Relaxed structures from a DFT study of O2 adsorbed on bare Rh(111)

They can include metastable forms and reference structures, such as a clean host or a free molecule. Learned potentials proposed many of the starting structures, and made any amorphous part.

A slab (O2Rh64), relaxed in r2SCAN+rVV10 with the first 32 atoms held:
66
Lattice="10.7142 0 0 -5.3571 9.2788 0 0 0 23" pbc="T T F"
Rh 0 1.546 5
Rh 2.679 1.546 5
Rh 5.357 1.546 5
Rh 8.036 1.546 5
Rh -1.339 3.866 5
Rh 1.339 3.866 5
Rh 4.018 3.866 5
Rh 6.696 3.866 5
Rh -2.679 6.186 5
Rh 0 6.186 5
Rh 2.679 6.186 5
Rh 5.357 6.186 5
Rh -4.018 8.506 5
Rh -1.339 8.506 5
Rh 1.339 8.506 5
Rh 4.018 8.506 5
Rh 1.339 0.773 7.187
Rh 4.018 0.773 7.187
Rh 6.696 0.773 7.187
Rh 9.375 0.773 7.187
Rh 0 3.093 7.187
Rh 2.679 3.093 7.187
Rh 5.357 3.093 7.187
Rh 8.036 3.093 7.187
Rh -1.339 5.413 7.187
Rh 1.339 5.413 7.187
Rh 4.018 5.413 7.187
Rh 6.696 5.413 7.187
Rh -2.679 7.732 7.187
Rh 0 7.732 7.187
Rh 2.679 7.732 7.187
Rh 5.357 7.732 7.187
Rh 1.335 2.325 9.328
Rh 4.017 2.316 9.338
Rh 6.693 2.317 9.335
Rh 9.367 2.319 9.334
Rh -0.001 4.644 9.341
Rh 2.673 4.644 9.336
Rh 5.352 4.64 9.333
Rh 8.033 4.64 9.334
Rh 1.335 6.952 9.315
Rh 6.692 6.959 9.342
Rh -2.67 9.272 9.329
Rh 5.343 9.275 9.331
Rh -1.326 6.952 9.357
Rh 3.999 6.95 9.358
Rh 0.015 9.265 9.358
Rh 2.658 9.264 9.361
Rh -0.003 1.549 11.485
Rh 2.661 1.55 11.484
Rh 5.336 1.579 11.49
Rh 8.041 1.574 11.492
Rh 1.335 3.832 11.475
Rh -1.353 3.866 11.492
Rh 4.014 3.864 11.492
Rh 6.69 3.876 11.49
Rh -2.68 6.184 11.49
Rh 5.346 6.185 11.491
Rh -4.025 8.511 11.487
Rh -1.38 8.524 11.489
Rh 4.043 8.521 11.488
Rh 0 6.195 11.567
Rh 2.668 6.192 11.567
Rh 1.329 8.566 11.565
O 1.326 6.446 13.139
O 1.332 7.841 13.378

A slab (O2Rh64), relaxed in rev-vdW-DF2 with the first 32 atoms held:
66
Lattice="10.7806 0 0 -5.3903 9.3363 0 0 0 23.1426" pbc="T T F"
Rh 0 1.556 5.031
Rh 2.696 1.556 5.031
Rh 5.39 1.556 5.031
Rh 8.086 1.556 5.031
Rh -1.347 3.89 5.031
Rh 1.347 3.89 5.031
Rh 4.043 3.89 5.031
Rh 6.737 3.89 5.031
Rh -2.696 6.224 5.031
Rh 0 6.224 5.031
Rh 2.696 6.224 5.031
Rh 5.39 6.224 5.031
Rh -4.043 8.559 5.031
Rh -1.347 8.559 5.031
Rh 1.347 8.559 5.031
Rh 4.043 8.559 5.031
Rh 1.347 0.778 7.232
Rh 4.043 0.778 7.232
Rh 6.737 0.778 7.232
Rh 9.433 0.778 7.232
Rh 0 3.112 7.232
Rh 2.696 3.112 7.232
Rh 5.39 3.112 7.232
Rh 8.086 3.112 7.232
Rh -1.347 5.447 7.232
Rh 1.347 5.447 7.232
Rh 4.043 5.447 7.232
Rh 6.738 5.447 7.232
Rh -2.696 7.78 7.232
Rh 0 7.78 7.232
Rh 2.696 7.78 7.232
Rh 5.39 7.78 7.232
Rh 2.692 0.029 9.427
Rh 5.38 0.008 9.398
Rh 8.077 0.002 9.394
Rh 10.775 0.004 9.395
Rh 1.347 2.341 9.39
Rh 4.04 2.344 9.398
Rh 6.729 2.338 9.396
Rh 9.428 2.336 9.392
Rh -2.699 4.674 9.392
Rh 0.019 4.66 9.426
Rh 2.698 4.668 9.402
Rh 5.375 4.663 9.415
Rh -1.354 7.006 9.397
Rh 1.344 7 9.396
Rh 4.035 7.001 9.396
Rh 6.734 7.005 9.392
Rh -0.061 1.534 11.554
Rh 5.4 1.539 11.562
Rh 2.644 1.555 11.632
Rh 8.069 1.556 11.559
Rh -1.376 3.895 11.561
Rh 1.301 3.867 11.637
Rh 4.064 3.908 11.64
Rh 6.739 3.896 11.558
Rh -2.703 6.229 11.56
Rh -0.011 6.226 11.563
Rh 5.383 6.233 11.556
Rh 2.674 6.256 11.559
Rh -4.057 8.55 11.56
Rh -1.362 8.567 11.565
Rh 1.332 8.561 11.56
Rh 4.03 8.555 11.561
O 2.234 2.852 13.228
O 3.442 3.574 13.473

A slab (O2Rh64), relaxed in vdW-DF2 with the first 32 atoms held:
66
Lattice="11.1738 0 0 -5.5869 9.6768 0 0 0 23.9867" pbc="T T F"
Rh 0 1.612 5.214
Rh 2.794 1.612 5.214
Rh 5.587 1.612 5.214
Rh 8.381 1.612 5.214
Rh -1.396 4.032 5.214
Rh 1.396 4.032 5.214
Rh 4.19 4.032 5.214
Rh 6.983 4.032 5.214
Rh -2.794 6.451 5.214
Rh 0 6.451 5.214
Rh 2.794 6.451 5.214
Rh 5.587 6.451 5.214
Rh -4.19 8.871 5.214
Rh -1.396 8.871 5.214
Rh 1.396 8.871 5.214
Rh 4.19 8.871 5.214
Rh 1.396 0.806 7.495
Rh 4.19 0.806 7.495
Rh 6.983 0.806 7.495
Rh 9.777 0.806 7.495
Rh 0 3.226 7.495
Rh 2.794 3.226 7.495
Rh 5.587 3.226 7.495
Rh 8.381 3.226 7.495
Rh -1.396 5.645 7.495
Rh 1.396 5.645 7.495
Rh 4.19 5.645 7.495
Rh 6.983 5.645 7.495
Rh -2.794 8.064 7.495
Rh 0 8.064 7.495
Rh 2.794 8.064 7.495
Rh 5.587 8.064 7.495
Rh 5.575 0.008 9.736
Rh 8.371 0.001 9.73
Rh 11.169 0.003 9.733
Rh 1.4 2.426 9.729
Rh 4.187 2.431 9.738
Rh 6.974 2.424 9.734
Rh 9.773 2.421 9.729
Rh -2.796 4.845 9.727
Rh 2.799 4.835 9.744
Rh -4.192 7.26 9.727
Rh -1.402 7.26 9.736
Rh 1.393 7.252 9.734
Rh 4.183 7.254 9.734
Rh 2.791 0.035 9.775
Rh 0.027 4.826 9.774
Rh 5.568 4.83 9.763
Rh -0.078 1.581 11.97
Rh 5.603 1.589 11.979
Rh 8.362 1.611 11.977
Rh -1.432 4.033 11.983
Rh 6.987 4.039 11.98
Rh -0.009 6.449 11.985
Rh -2.8 6.456 11.977
Rh 2.769 6.492 11.978
Rh 5.581 6.462 11.976
Rh -4.206 8.856 11.981
Rh -1.414 8.881 11.986
Rh 1.378 8.87 11.978
Rh 4.174 8.864 11.981
Rh 2.735 1.596 12.069
Rh 1.329 4.008 12.077
Rh 4.235 4.06 12.086
O 2.308 2.957 13.671
O 3.561 3.705 13.936

A slab (O2Rh64), relaxed in RPBE with the first 32 atoms held:
66
Lattice="10.8985 0 0 -5.4492 9.4384 0 0 0 23.3956" pbc="T T F"
Rh 0 1.573 5.086
Rh 2.725 1.573 5.086
Rh 5.449 1.573 5.086
Rh 8.174 1.573 5.086
Rh -1.362 3.933 5.086
Rh 1.362 3.933 5.086
Rh 4.087 3.933 5.086
Rh 6.811 3.933 5.086
Rh -2.725 6.292 5.086
Rh 0 6.292 5.086
Rh 2.725 6.292 5.086
Rh 5.449 6.292 5.086
Rh -4.087 8.652 5.086
Rh -1.362 8.652 5.086
Rh 1.362 8.652 5.086
Rh 4.087 8.652 5.086
Rh 1.362 0.786 7.311
Rh 4.087 0.786 7.311
Rh 6.811 0.786 7.311
Rh 9.536 0.786 7.311
Rh 0 3.146 7.311
Rh 2.725 3.146 7.311
Rh 5.449 3.146 7.311
Rh 8.174 3.146 7.311
Rh -1.362 5.506 7.311
Rh 1.362 5.506 7.311
Rh 4.087 5.506 7.311
Rh 6.811 5.506 7.311
Rh -2.725 7.865 7.311
Rh 0 7.865 7.311
Rh 2.725 7.865 7.311
Rh 5.449 7.865 7.311
Rh 2.722 0.032 9.53
Rh 5.438 0.008 9.497
Rh 8.165 0.002 9.492
Rh 10.893 0.004 9.493
Rh 1.363 2.366 9.49
Rh 4.085 2.37 9.498
Rh 6.802 2.364 9.494
Rh 9.532 2.362 9.49
Rh -2.728 4.725 9.491
Rh 0.022 4.71 9.529
Rh 2.728 4.719 9.503
Rh 5.431 4.713 9.518
Rh -1.368 7.082 9.496
Rh 1.359 7.076 9.495
Rh 4.08 7.077 9.494
Rh 6.808 7.082 9.491
Rh -0.065 1.55 11.674
Rh 5.462 1.554 11.682
Rh 8.156 1.573 11.68
Rh -1.392 3.938 11.683
Rh 6.812 3.939 11.68
Rh -2.733 6.297 11.682
Rh -0.012 6.295 11.685
Rh 2.702 6.328 11.68
Rh 5.442 6.302 11.678
Rh -4.102 8.642 11.682
Rh 4.073 8.648 11.683
Rh -1.378 8.66 11.687
Rh 1.346 8.655 11.681
Rh 2.67 1.574 11.759
Rh 1.315 3.905 11.764
Rh 4.109 3.951 11.778
O 2.27 2.888 13.388
O 3.474 3.608 13.629
